Relaxed point defects in GaAlSe3 (Cc)

Each is one defect in a periodic cell, named by the atoms that it adds and removes. Nearby atoms may have rearranged, and its site needn't be the most stable one. Unless it was free, the lattice is the bulk crystal's, which may come from another functional.

Os in place of one Ga atom (Al10Ga9OsSe30, charge -1, atomic moments summing to 1.5 μB), loosely relaxed in r2SCAN+rVV10:
50
Lattice="-8.7589 0 6.3361 7.9195 5.8582 6.2804 -7.9195 5.8582 -6.2804" pbc="T T T"
Al -5.443 4.869 -3.109
Se -3.232 8.721 -2.421
Se -6.724 6.776 -2.345
Se -9.975 4.836 -2.187
Se -3.308 4.875 -2.237
Os -0.161 2.822 0.037
Ga -6.65 2.898 0.025
Ga -3.33 8.799 0.015
Al -13.143 6.879 0.087
Al -6.454 6.854 0.05
Se -4.292 2.995 0.731
Se -1.204 4.938 0.7
Se -7.636 8.871 0.725
Se -0.966 8.873 0.715
Se -14.443 4.939 0.809
Se -7.762 4.948 0.789
Se -10.972 6.841 0.923
Se -4.306 6.874 0.926
Se -0.966 0.847 1.102
Ga 2.337 2.947 3.079
Al -0.834 4.866 3.1
Ga -11 2.991 3.192
Ga -4.369 2.953 3.175
Al -7.509 4.852 3.214
Ga -7.708 8.817 3.175
Ga -1.036 8.807 3.164
Al -4.19 10.727 3.178
Se -5.489 0.911 3.94
Se -8.701 2.887 3.937
Se -2.016 2.865 3.869
Se -8.819 6.776 3.932
Se -2.149 6.766 3.929
Se 4.562 6.786 3.946
Se -5.358 8.712 3.875
Se 1.322 8.7 3.857
Se 1.301 4.843 4.01
Se -5.353 4.868 4.078
Ga -2.078 2.91 6.312
Al -1.896 6.85 6.341
Ga -5.427 8.748 6.322
Al -8.587 6.819 6.36
Al 4.871 6.863 6.354
Se -6.493 2.95 7.012
Se 3.437 4.959 7.05
Se -3.081 8.853 7.012
Se -3.209 4.945 7.095
Se -6.423 6.83 7.218
Se 0.245 6.874 7.244
Al -2.921 4.878 9.514
Se -0.759 4.887 10.358

Os in place of one Ga atom (Al10Ga9OsSe30, charge +1), loosely relaxed in r2SCAN+rVV10:
50
Lattice="-8.7589 0 6.3361 7.9195 5.8582 6.2804 -7.9195 5.8582 -6.2804" pbc="T T T"
Al -5.413 4.865 -3.091
Se -6.737 6.765 -2.359
Se -3.27 8.689 -2.446
Se -9.935 4.922 -2.28
Se -3.269 4.861 -2.207
Ga -6.682 2.902 0.032
Os -0.025 2.997 0.005
Al -13.153 6.813 0.027
Ga -3.341 8.751 -0.002
Al -6.461 6.848 0.054
Se -4.311 3.003 0.728
Se -7.636 8.87 0.728
Se -0.986 8.894 0.709
Se -0.948 1.027 0.809
Se -14.467 4.937 0.827
Se -7.789 4.954 0.8
Se -1.138 4.965 0.796
Se -4.3 6.828 0.921
Se -11.034 6.878 0.958
Ga -4.366 2.943 3.175
Ga -11.054 2.961 3.183
Ga 2.29 2.965 3.165
Al -7.451 4.89 3.201
Ga -7.701 8.817 3.173
Ga -1.027 8.826 3.171
Al -4.188 10.718 3.186
Al -0.864 4.897 3.254
Se -5.511 0.903 3.909
Se -8.66 2.849 3.944
Se -2.007 2.85 3.863
Se -8.825 6.76 3.928
Se 4.507 6.757 3.879
Se -5.349 8.705 3.88
Se 1.32 8.705 3.871
Se 1.313 4.901 4.038
Se -2.183 6.806 3.956
Se -5.316 4.869 4.088
Ga -2.074 2.898 6.312
Al 4.683 6.828 6.283
Al -8.548 6.906 6.327
Ga -5.418 8.759 6.328
Al -1.915 6.86 6.37
Se -6.487 2.969 7.007
Se 3.425 4.924 7.05
Se -3.067 8.889 7.023
Se -3.224 4.93 7.071
Se -6.419 6.843 7.227
Se 0.221 6.891 7.296
Al -2.939 4.843 9.484
Se -0.794 4.864 10.366

Os in place of one Ga atom (Al10Ga9OsSe30, charge +3, atomic moments summing to 1.5 μB), loosely relaxed in r2SCAN+rVV10:
50
Lattice="-8.7589 0 6.3361 7.9195 5.8582 6.2804 -7.9195 5.8582 -6.2804" pbc="T T T"
Al -5.42 4.873 -3.068
Se -3.249 8.663 -2.456
Se -6.765 6.783 -2.38
Se -9.909 4.935 -2.303
Se -3.256 4.889 -2.181
Ga -6.674 2.904 0.049
Al -13.135 6.75 0.006
Al -6.483 6.858 0.044
Ga -3.318 8.726 -0.005
Se -0.919 0.95 0.727
Se -4.296 3 0.746
Se -7.625 8.9 0.728
Se -0.969 8.859 0.716
Se -14.472 4.923 0.845
Se -1.08 4.897 0.801
Se -7.807 4.956 0.803
Se -4.29 6.773 0.861
Se -11.043 6.872 0.998
Ga -4.346 2.918 3.191
Ga -11.129 2.96 3.165
Ga 2.308 2.962 3.213
Al -7.407 4.953 3.185
Ga -7.677 8.84 3.185
Ga -1.005 8.819 3.187
Al -4.177 10.701 3.191
Al -0.896 4.856 3.312
Se -5.512 0.889 3.905
Se -1.991 2.792 3.879
Se -8.821 6.777 3.924
Se 4.486 6.755 3.876
Se -5.332 8.68 3.874
Se 1.339 8.692 3.889
Se -8.693 2.897 3.954
Se 1.323 4.933 4.009
Se -2.178 6.799 3.96
Se -5.288 4.859 4.111
Os -8.769 2.937 6.326
Ga -2.063 2.89 6.332
Al 4.637 6.817 6.274
Al -8.514 6.901 6.312
Ga -5.412 8.742 6.321
Al -1.921 6.855 6.381
Se -6.507 2.964 6.994
Se -3.066 8.908 7.017
Se -3.227 4.92 7.077
Se 3.434 4.894 7.051
Se -6.391 6.811 7.235
Se 0.194 6.937 7.396
Al -2.951 4.839 9.485
Se -0.796 4.888 10.373

Os in place of one Ga atom (Al10Ga9OsSe30, charge -3), relaxed in r2SCAN+rVV10:
50
Lattice="-8.7589 0 6.3361 7.9195 5.8582 6.2804 -7.9195 5.8582 -6.2804" pbc="T T T"
Al -5.434 4.827 -3.188
Se -6.706 6.763 -2.451
Se -3.228 8.78 -2.467
Se -3.289 5.027 -2.404
Se -9.959 4.864 -2.233
Ga -6.736 3.015 0
Al -6.496 6.759 -0.036
Ga -3.358 8.79 -0.034
Al -13.172 6.84 0.071
Se -4.349 2.964 0.721
Se -14.456 4.881 0.733
Se -1.199 4.924 0.717
Se -7.667 8.8 0.698
Se -1.006 8.952 0.688
Se -7.758 4.977 0.771
Se -0.933 1.188 0.935
Se -10.995 6.806 0.897
Se -4.344 6.888 0.859
Ga 2.335 2.916 2.988
Al -0.821 4.841 3.083
Ga -7.755 8.733 3.148
Ga -1.029 8.826 3.139
Ga -4.382 2.957 3.17
Al -4.182 10.683 3.176
Se -8.493 2.696 3.399
Se -2.129 6.761 3.846
Se -5.4 8.695 3.829
Se 1.332 8.685 3.798
Se -5.465 0.884 3.912
Se -2.012 2.853 3.856
Se 1.325 4.799 3.974
Se -5.224 4.961 3.982
Se -8.807 6.689 3.963
Se 4.542 6.819 3.968
Ga -10.797 3.079 4.38
Al -7.493 4.632 4.449
Os -8.857 3.042 5.827
Ga -2.114 2.894 6.305
Al -1.991 6.938 6.286
Ga -5.356 8.669 6.291
Al 4.837 6.841 6.375
Al -8.713 6.859 6.369
Se -6.459 2.946 6.932
Se 0.244 6.824 6.97
Se -3.2 4.954 7.069
Se 3.446 4.95 7.059
Se -6.512 6.78 7.121
Se -3.162 8.781 7.108
Al -2.919 4.959 9.487
Se -0.737 4.875 10.277

Os in place of one Ga atom (Al10Ga9OsSe30, charge -2, atomic moments summing to 0.8 μB), loosely relaxed in r2SCAN+rVV10:
50
Lattice="-8.7589 0 6.3361 7.9195 5.8582 6.2804 -7.9195 5.8582 -6.2804" pbc="T T T"
Al -5.473 4.814 -3.093
Se -3.196 8.784 -2.384
Se -3.324 4.868 -2.28
Se -6.633 6.774 -2.289
Se -9.972 4.803 -2.114
Al -2.697 1.513 -0.002
Ga -6.705 2.949 0.057
Al -13.195 6.914 0.095
Al -6.451 6.912 0.113
Ga -3.31 8.977 0.054
Os -0.426 2.554 0.274
Se -1.298 5.032 0.476
Se -7.654 8.945 0.696
Se -4.388 3.161 0.773
Se -14.429 4.93 0.818
Se -0.96 8.868 0.784
Se -7.794 5.02 0.858
Se -11.038 6.906 0.982
Se -4.304 7.049 0.97
Se -0.645 0.566 1.329
Al -0.614 3.858 2.412
Ga 2.419 2.952 3.077
Ga -11.025 2.969 3.163
Ga -4.493 2.982 3.189
Ga -1.151 8.688 3.245
Ga -7.691 8.887 3.154
Al -4.144 10.827 3.171
Al -7.595 4.866 3.301
Se 1.064 4.704 3.817
Se -5.338 8.791 3.832
Se -2.186 2.712 3.895
Se -2.099 6.643 3.935
Se -8.814 6.87 3.944
Se 1.261 8.691 3.902
Se -5.566 0.913 3.958
Se 4.519 6.825 3.956
Se -8.786 2.908 4.098
Se -5.424 4.908 4.119
Ga -2.119 2.95 6.321
Al -1.897 6.878 6.256
Ga -5.39 8.775 6.287
Al -8.576 6.84 6.378
Se -6.519 2.976 7.013
Se 3.717 5.273 7.044
Se -3.062 8.883 7.009
Se -3.221 4.992 7.097
Se -6.402 6.882 7.223
Se 0.187 6.956 7.319
Al -2.929 4.952 9.507
Se -0.778 4.927 10.376

Os in place of one Ga atom (Al10Ga9OsSe30, atomic moments summing to 0.8 μB), loosely relaxed in r2SCAN+rVV10:
50
Lattice="-8.7589 0 6.3361 7.9195 5.8582 6.2804 -7.9195 5.8582 -6.2804" pbc="T T T"
Al -5.443 4.859 -3.1
Se -3.265 8.714 -2.438
Se -6.742 6.761 -2.342
Se -9.963 4.879 -2.22
Se -3.304 4.887 -2.226
Ga -6.652 2.894 0.025
Os -0.12 2.909 0.038
Ga -3.332 8.762 0.004
Al -13.18 6.835 0.054
Al -6.454 6.848 0.054
Se -4.282 2.981 0.729
Se -1.144 4.998 0.73
Se -7.638 8.87 0.716
Se -0.978 8.91 0.707
Se -14.464 4.921 0.818
Se -7.766 4.95 0.784
Se -4.3 6.843 0.924
Se -11.033 6.885 0.938
Se -0.921 0.921 1.012
Ga 2.293 2.94 3.124
Ga -11.021 3.008 3.183
Ga -4.371 2.953 3.174
Al -7.485 4.897 3.194
Al -0.847 4.892 3.16
Ga -7.699 8.834 3.164
Ga -1.037 8.821 3.164
Al -4.196 10.723 3.195
Se -5.509 0.911 3.92
Se -8.685 2.929 3.931
Se -2.013 2.867 3.857
Se -8.828 6.796 3.909
Se -2.167 6.791 3.937
Se 4.558 6.793 3.936
Se -5.351 8.705 3.874
Se 1.317 8.69 3.859
Se 1.306 4.871 4.019
Se -5.343 4.869 4.086
Ga -2.08 2.914 6.303
Al -8.564 6.899 6.318
Ga -5.415 8.751 6.324
Al 4.795 6.805 6.35
Al -1.899 6.857 6.351
Se -6.555 2.933 7.009
Se -3.067 8.875 7.016
Se -3.22 4.946 7.084
Se 3.433 4.929 7.056
Se -6.422 6.833 7.204
Se 0.241 6.877 7.257
Al -2.936 4.872 9.5
Se -0.778 4.887 10.352

Os in place of one Ga atom (Al10Ga9OsSe30, charge +2, atomic moments summing to 0.8 μB), loosely relaxed in r2SCAN+rVV10:
50
Lattice="-8.7589 0 6.3361 7.9195 5.8582 6.2804 -7.9195 5.8582 -6.2804" pbc="T T T"
Al -5.416 4.87 -3.072
Se -6.762 6.765 -2.353
Se -3.277 8.69 -2.45
Se -9.92 4.938 -2.298
Se -3.261 4.875 -2.202
Ga -6.683 2.908 0.037
Os -0.029 2.968 0.006
Al -13.145 6.79 0.007
Ga -3.331 8.74 -0.003
Al -6.466 6.843 0.064
Se -0.927 0.971 0.733
Se -4.307 3.021 0.737
Se -7.632 8.878 0.721
Se -0.977 8.888 0.712
Se -14.464 4.939 0.839
Se -1.097 4.945 0.78
Se -7.804 4.95 0.816
Se -4.294 6.817 0.915
Se -11.05 6.893 0.98
Ga -4.36 2.94 3.183
Ga -11.078 2.971 3.169
Ga 2.278 2.958 3.21
Al -7.427 4.923 3.206
Ga -7.694 8.828 3.169
Ga -1.018 8.828 3.175
Al -4.183 10.717 3.191
Al -0.897 4.876 3.285
Se -5.519 0.904 3.902
Se -2 2.814 3.861
Se -8.831 6.77 3.92
Se -2.191 6.807 3.947
Se 4.503 6.767 3.876
Se -5.344 8.7 3.873
Se 1.327 8.698 3.876
Se -8.667 2.854 3.954
Se 1.302 4.938 4.006
Se -5.307 4.861 4.114
Ga -2.069 2.9 6.315
Al 4.644 6.839 6.276
Al -8.522 6.926 6.308
Ga -5.41 8.759 6.318
Al -1.921 6.856 6.366
Se -6.516 2.976 7.027
Se -3.061 8.902 7.012
Se -3.231 4.926 7.068
Se 3.436 4.918 7.052
Se -6.4 6.836 7.229
Se 0.213 6.899 7.318
Al -2.945 4.845 9.479
Se -0.796 4.873 10.361

Os in place of one Ga atom (Al10Ga9OsSe30, charge +2, atomic moments summing to 0.8 μB), relaxed in HSE06:
50
Lattice="-8.7589 0 6.3361 7.9195 5.8582 6.2804 -7.9195 5.8582 -6.2804" pbc="T T T"
Al -5.408 4.872 -3.076
Se -3.291 8.699 -2.453
Se -9.924 4.927 -2.295
Se -6.754 6.76 -2.348
Se -3.263 4.863 -2.195
Ga -6.691 2.91 0.037
Os -0.027 2.982 -0.002
Al -13.143 6.791 0.002
Ga -3.336 8.74 -0.01
Al -6.467 6.841 0.07
Se -0.913 0.999 0.673
Se -4.313 3.018 0.741
Se -7.635 8.869 0.719
Se -0.985 8.869 0.711
Se -14.454 4.947 0.84
Se -7.797 4.948 0.825
Se -1.054 4.938 0.783
Se -4.302 6.826 0.915
Se -11.066 6.911 0.987
Ga -4.374 2.937 3.186
Ga 2.268 2.95 3.213
Ga -11.086 2.965 3.172
Al -7.428 4.914 3.214
Ga -7.69 8.828 3.164
Ga -1.021 8.823 3.174
Al -4.178 10.713 3.19
Al -0.894 4.871 3.302
Se -5.515 0.895 3.9
Se -2.011 2.822 3.862
Se -8.82 6.768 3.915
Se -2.186 6.802 3.947
Se 4.507 6.761 3.876
Se -5.343 8.708 3.874
Se 1.323 8.716 3.879
Se -8.672 2.84 3.966
Se 1.301 4.924 4.009
Se -5.318 4.85 4.127
Ga -2.071 2.902 6.316
Al -8.504 6.936 6.295
Al 4.635 6.851 6.27
Ga -5.41 8.767 6.316
Al -1.91 6.861 6.367
Se -6.539 2.973 7.023
Se -3.063 8.89 7.021
Se -3.214 4.934 7.068
Se 3.453 4.924 7.052
Se -6.404 6.857 7.234
Se 0.212 6.907 7.315
Al -2.944 4.842 9.476
Se -0.809 4.855 10.369

Os in place of one Ga atom (Al10Ga9OsSe30, charge +1), relaxed in HSE06:
50
Lattice="-8.7589 0 6.3361 7.9195 5.8582 6.2804 -7.9195 5.8582 -6.2804" pbc="T T T"
Al -5.408 4.865 -3.092
Se -3.287 8.701 -2.455
Se -6.73 6.761 -2.355
Se -9.941 4.913 -2.27
Se -3.269 4.851 -2.205
Ga -6.684 2.908 0.031
Os -0.035 3.003 -0.006
Al -13.156 6.821 0.025
Ga -3.343 8.753 -0.012
Al -6.462 6.848 0.056
Se -4.313 2.999 0.73
Se -7.641 8.862 0.725
Se -0.99 8.878 0.71
Se -0.937 1.056 0.792
Se -14.457 4.945 0.83
Se -7.783 4.954 0.808
Se -1.112 4.963 0.795
Se -4.309 6.842 0.921
Se -11.046 6.89 0.961
Ga -4.371 2.94 3.176
Ga -11.055 2.954 3.186
Ga 2.275 2.959 3.158
Al -7.452 4.884 3.206
Ga -7.701 8.81 3.167
Ga -1.033 8.825 3.171
Al -4.183 10.715 3.188
Al -0.86 4.891 3.252
Se -5.504 0.898 3.908
Se -2.014 2.857 3.866
Se -8.818 6.755 3.929
Se 4.517 6.755 3.885
Se -5.352 8.712 3.881
Se 1.314 8.719 3.871
Se -8.664 2.853 3.954
Se 1.308 4.889 4.042
Se -2.175 6.798 3.952
Se -5.325 4.86 4.094
Ga -2.078 2.901 6.313
Al 4.695 6.839 6.283
Al -8.538 6.906 6.325
Ga -5.423 8.765 6.327
Al -1.905 6.861 6.364
Se -6.518 2.952 7.002
Se -3.071 8.875 7.029
Se -3.209 4.938 7.074
Se 3.45 4.931 7.052
Se -6.419 6.853 7.232
Se 0.221 6.899 7.29
Al -2.937 4.843 9.482
Se -0.8 4.847 10.367

Os in place of one Ga atom (Al10Ga9OsSe30, atomic moments summing to 0.8 μB), relaxed in HSE06:
50
Lattice="-8.7589 0 6.3361 7.9195 5.8582 6.2804 -7.9195 5.8582 -6.2804" pbc="T T T"
Al -5.431 4.861 -3.104
Se -3.278 8.727 -2.446
Se -6.732 6.76 -2.348
Se -9.969 4.865 -2.208
Se -3.3 4.874 -2.223
Ga -6.653 2.898 0.02
Os -0.14 2.898 0.028
Al -6.456 6.852 0.049
Ga -3.336 8.766 -0.004
Al -13.187 6.845 0.056
Se -4.287 2.972 0.731
Se -1.11 4.987 0.726
Se -7.647 8.862 0.715
Se -0.985 8.895 0.71
Se -14.454 4.925 0.818
Se -7.754 4.952 0.786
Se -11.046 6.901 0.94
Se -4.311 6.856 0.921
Se -0.918 0.946 1.015
Ga 2.282 2.939 3.114
Ga -11.012 3.002 3.186
Ga -4.378 2.951 3.174
Al -7.485 4.895 3.197
Al -0.84 4.885 3.152
Ga -7.706 8.83 3.159
Ga -1.044 8.817 3.166
Al -4.19 10.721 3.198
Se -5.501 0.907 3.924
Se -8.684 2.943 3.938
Se -2.021 2.877 3.856
Se -8.819 6.792 3.917
Se -2.155 6.778 3.936
Se 4.575 6.793 3.944
Se -5.361 8.717 3.875
Se 1.312 8.709 3.856
Se 1.299 4.856 4.025
Se -5.349 4.864 4.087
Ga -2.087 2.919 6.299
Al -8.556 6.896 6.323
Al -1.891 6.861 6.348
Ga -5.419 8.752 6.323
Al 4.808 6.813 6.355
Se -6.594 2.91 7.01
Se -3.072 8.865 7.022
Se 3.457 4.939 7.062
Se -3.204 4.954 7.085
Se -6.423 6.843 7.213
Se 0.245 6.877 7.241
Al -2.932 4.873 9.497
Se -0.784 4.876 10.354

Os in place of one Ga atom (Al10Ga9OsSe30, charge -1, atomic moments summing to 1.5 μB), relaxed in HSE06:
50
Lattice="-8.7589 0 6.3361 7.9195 5.8582 6.2804 -7.9195 5.8582 -6.2804" pbc="T T T"
Al -5.439 4.866 -3.112
Se -6.713 6.776 -2.357
Se -3.249 8.733 -2.413
Se -9.981 4.823 -2.182
Se -3.313 4.866 -2.231
Os -0.141 2.833 0.042
Ga -6.645 2.904 0.024
Al -6.452 6.859 0.039
Ga -3.335 8.793 0.022
Al -13.133 6.883 0.1
Se -4.29 2.988 0.731
Se -1.182 4.929 0.692
Se -7.644 8.86 0.725
Se -0.973 8.864 0.72
Se -14.436 4.947 0.812
Se -7.746 4.955 0.786
Se -10.961 6.843 0.919
Se -4.319 6.874 0.927
Se -0.983 0.892 1.084
Ga 2.329 2.945 3.066
Al -0.83 4.857 3.085
Ga -4.376 2.947 3.173
Ga -10.998 2.994 3.197
Al -7.514 4.852 3.21
Ga -7.714 8.809 3.172
Ga -1.045 8.799 3.164
Al -4.188 10.724 3.185
Se -2.025 2.876 3.867
Se -2.134 6.749 3.928
Se -8.813 6.772 3.939
Se 4.575 6.79 3.945
Se -5.368 8.72 3.877
Se 1.312 8.713 3.859
Se -5.477 0.908 3.954
Se -8.71 2.919 3.952
Se 1.292 4.826 4.008
Se -5.365 4.858 4.073
Ga -2.081 2.914 6.308
Al -1.887 6.853 6.337
Ga -5.437 8.753 6.323
Al -8.591 6.815 6.364
Al 4.859 6.855 6.355
Se -6.468 2.946 7.013
Se -3.093 8.837 7.021
Se -3.192 4.952 7.097
Se 3.449 4.958 7.06
Se -6.436 6.843 7.22
Se 0.252 6.874 7.224
Al -2.922 4.876 9.514
Se -0.768 4.871 10.358

Os in place of one Ga atom (Al10Ga9OsSe30, charge -2, atomic moments summing to 0.8 μB), relaxed in HSE06:
50
Lattice="-8.7589 0 6.3361 7.9195 5.8582 6.2804 -7.9195 5.8582 -6.2804" pbc="T T T"
Al -5.47 4.813 -3.095
Se -3.204 8.795 -2.378
Se -3.333 4.861 -2.265
Se -6.63 6.772 -2.299
Se -9.976 4.818 -2.123
Al -2.685 1.53 -0.006
Ga -6.704 2.941 0.052
Al -13.183 6.923 0.098
Al -6.451 6.911 0.102
Ga -3.318 8.979 0.062
Os -0.416 2.556 0.263
Se -1.292 5.007 0.479
Se -7.66 8.931 0.698
Se -4.386 3.145 0.771
Se -14.423 4.947 0.819
Se -0.969 8.867 0.79
Se -7.776 5.014 0.856
Se -11.027 6.902 0.973
Se -4.317 7.056 0.972
Se -0.657 0.599 1.315
Al -0.616 3.835 2.409
Ga 2.419 2.941 3.067
Ga -11.024 2.978 3.169
Ga -4.499 2.978 3.187
Ga -1.162 8.696 3.25
Ga -7.697 8.88 3.153
Al -4.143 10.824 3.169
Al -7.598 4.861 3.299
Se 1.054 4.681 3.805
Se -5.351 8.804 3.842
Se -2.195 2.711 3.896
Se -2.079 6.643 3.939
Se -8.808 6.862 3.948
Se 1.252 8.705 3.901
Se -5.553 0.911 3.963
Se 4.542 6.83 3.962
Se -8.795 2.924 4.103
Se -5.438 4.894 4.127
Ga -2.119 2.95 6.321
Al -1.891 6.893 6.253
Ga -5.403 8.78 6.294
Al -8.592 6.834 6.381
Se -6.517 2.968 7.013
Se -3.074 8.879 7.017
Se -3.194 5 7.1
Se 3.75 5.282 7.053
Se -6.421 6.886 7.218
Se 0.186 6.952 7.307
Al -2.923 4.95 9.507
Se -0.779 4.917 10.375

Os in place of one Ga atom (Al10Ga9OsSe30, charge -3), relaxed in HSE06:
50
Lattice="-8.7589 0 6.3361 7.9195 5.8582 6.2804 -7.9195 5.8582 -6.2804" pbc="T T T"
Al -5.43 4.826 -3.194
Se -6.689 6.766 -2.452
Se -3.242 8.79 -2.475
Se -3.296 5.027 -2.39
Se -9.969 4.85 -2.234
Ga -6.744 3.015 -0.001
Al -6.496 6.767 -0.036
Ga -3.364 8.796 -0.042
Al -13.175 6.838 0.078
Se -4.359 2.952 0.712
Se -14.46 4.881 0.734
Se -1.174 4.906 0.703
Se -7.671 8.803 0.702
Se -1.016 8.935 0.687
Se -7.741 4.984 0.777
Se -0.938 1.225 0.939
Se -11.002 6.827 0.896
Se -4.351 6.9 0.859
Ga 2.326 2.919 2.975
Al -0.82 4.831 3.071
Ga -7.739 8.715 3.149
Ga -1.029 8.821 3.134
Ga -4.384 2.954 3.159
Al -4.184 10.69 3.175
Se -8.495 2.71 3.413
Se -2.119 6.754 3.836
Se -5.384 8.698 3.828
Se 1.33 8.697 3.798
Se -5.458 0.893 3.924
Se -2.021 2.858 3.857
Se 1.313 4.784 3.981
Se -5.22 4.954 3.987
Se -8.807 6.686 3.974
Se 4.535 6.826 3.981
Ga -10.799 3.077 4.377
Al -7.486 4.635 4.461
Os -8.85 3.034 5.824
Ga -2.113 2.908 6.302
Al -1.974 6.936 6.277
Ga -5.368 8.67 6.288
Al 4.847 6.842 6.381
Al -8.709 6.855 6.374
Se -6.462 2.941 6.923
Se 0.249 6.823 6.98
Se -3.186 4.965 7.078
Se 3.452 4.955 7.061
Se -6.513 6.78 7.122
Se -3.17 8.759 7.096
Al -2.928 4.967 9.494
Se -0.751 4.84 10.272

Os in place of one Ga atom (Al10Ga9OsSe30, charge +3, atomic moments summing to 1.5 μB), relaxed in HSE06:
50
Lattice="-8.7589 0 6.3361 7.9195 5.8582 6.2804 -7.9195 5.8582 -6.2804" pbc="T T T"
Al -5.459 4.883 -3.089
Se -3.273 8.683 -2.46
Se -6.788 6.78 -2.373
Se -9.928 4.924 -2.261
Se -3.273 4.955 -2.238
Ga -6.679 2.889 0.047
Os -0.02 2.958 0.015
Al -13.155 6.768 -0.001
Al -6.531 6.821 0.042
Ga -3.309 8.735 -0.014
Se -0.9 0.969 0.701
Se -4.292 2.992 0.738
Se -7.626 8.859 0.735
Se -0.981 8.851 0.738
Se -14.465 4.918 0.826
Se -7.816 4.925 0.821
Se -1.039 4.919 0.808
Se -4.276 6.701 0.759
Se -11.066 6.869 0.989
Ga -4.351 2.935 3.192
Ga -11.088 2.958 3.22
Ga 2.281 2.963 3.21
Al -7.438 4.926 3.208
Ga -7.685 8.835 3.185
Ga -1.021 8.82 3.206
Al -4.173 10.711 3.2
Al -0.883 4.867 3.338
Se -5.515 0.904 3.895
Se -2.003 2.817 3.893
Se -8.819 6.771 3.929
Se 4.498 6.759 3.891
Se -5.333 8.701 3.867
Se 1.331 8.713 3.884
Se -8.676 2.858 3.978
Se -5.279 4.914 4.039
Se 1.33 4.946 3.995
Se -2.176 6.798 3.974
Ga -2.072 2.897 6.348
Al 4.647 6.815 6.283
Al -8.498 6.92 6.311
Ga -5.389 8.741 6.327
Al -1.898 6.857 6.395
Se -6.521 2.963 7.017
Se -3.211 4.926 7.083
Se 3.449 4.886 7.058
Se -3.056 8.895 7.065
Se -6.375 6.808 7.205
Se 0.233 6.883 7.322
Al -2.933 4.845 9.489
Se -0.798 4.864 10.388
